Relaxed structures: β-Al0.25In0.5Ga1.25O3/β-In0.25Ga1.75O3 on β-In0.5Ga1.5O3(001)

Each layer is strained to the substrate's lattice, and an alloy is one ordered cell. In a superlattice, the layers' middles were held while the interfaces relaxed.

A superlattice of the two layers (Al3Ga30In7O60), relaxed in r2SCAN:
100
Lattice="12.618 0 0 0 3.133 0 5.9015 0 28.5109" pbc="T T T"
O 8.199 1.567 0.506
O 1.79 0 0.665
Ga 4.81 1.567 1.089
Ga 11.321 0 1.259
O 5.734 0 1.458
O 12.286 1.567 1.484
In 7.9 0 1.844
Al 1.502 1.567 1.758
O 3.379 1.567 2.302
O 9.99 0 2.58
O 1.309 0 3.132
O 7.859 1.567 3.373
In 3.382 0 3.842
Ga 9.817 1.567 4.031
O 5.493 0 4.267
O 11.731 1.567 4.286
Ga 12.69 0 4.554
Ga 6.438 1.567 4.575
O 9.521 0 5.18
O 2.962 1.567 5.163
O 6.97 1.567 6.298
O 13.064 0 6.375
Ga 3.501 1.567 6.889
Ga 9.99 0 6.978
O 4.447 0 7.208
O 10.951 1.567 7.215
Al 12.786 1.567 7.468
In 6.601 0 7.616
O 2.049 1.567 8.059
O 8.686 0 8.336
O 12.597 0 8.863
O 6.545 1.567 9.131
In 2.043 0 9.588
Ga 8.51 1.567 9.777
O 4.169 0 10.005
O 10.415 1.567 10.04
Ga 11.378 0 10.311
Ga 5.114 1.567 10.319
O 8.222 0 10.935
O 14.233 1.567 10.913
O 5.671 1.567 12.032
O 11.773 0 12.139
Ga 8.692 0 12.732
Ga 14.751 1.567 12.659
O 3.11 0 12.897
O 9.667 1.567 13
Al 11.525 1.567 13.246
In 5.244 0 13.337
O 13.356 1.567 13.906
O 7.35 0 14.07
O 11.378 0 14.658
O 5.127 1.567 14.846
Ga 13.264 0 15.335
Ga 7.165 1.567 15.488
O 15.243 0 15.625
O 9.097 1.567 15.771
Ga 3.598 1.567 15.939
Ga 10.064 0 16.012
O 12.993 1.567 16.489
O 6.867 0 16.627
O 4.212 1.567 17.644
O 10.515 0 17.81
Ga 13.414 1.567 18.286
Ga 7.314 0 18.419
O 14.374 0 18.571
O 8.276 1.567 18.681
In 16.5 0 18.979
Ga 10.196 1.567 18.971
O 12.091 1.567 19.623
O 5.969 0 19.738
O 10.048 0 20.394
O 16.402 1.567 20.501
Ga 11.962 0 21.032
Ga 5.783 1.567 21.16
O 13.925 0 21.318
O 7.724 1.567 21.436
Ga 14.891 1.567 21.612
Ga 8.688 0 21.695
O 11.662 1.567 22.168
O 5.497 0 22.295
O 15.499 1.567 23.318
O 9.149 0 23.482
Ga 12.054 1.567 23.963
Ga 5.946 0 24.088
O 13.006 0 24.242
O 6.91 1.567 24.338
In 15.138 0 24.646
Ga 8.824 1.567 24.633
O 10.724 1.567 25.282
O 17.22 0 25.402
O 8.682 0 26.065
O 15.035 1.567 26.176
Ga 10.6 0 26.676
Ga 17.038 1.567 26.835
O 12.561 0 26.999
O 6.359 1.567 27.084
Ga 13.53 1.567 27.294
Ga 7.315 0 27.373
O 10.312 1.567 27.821
O 16.752 0 27.973
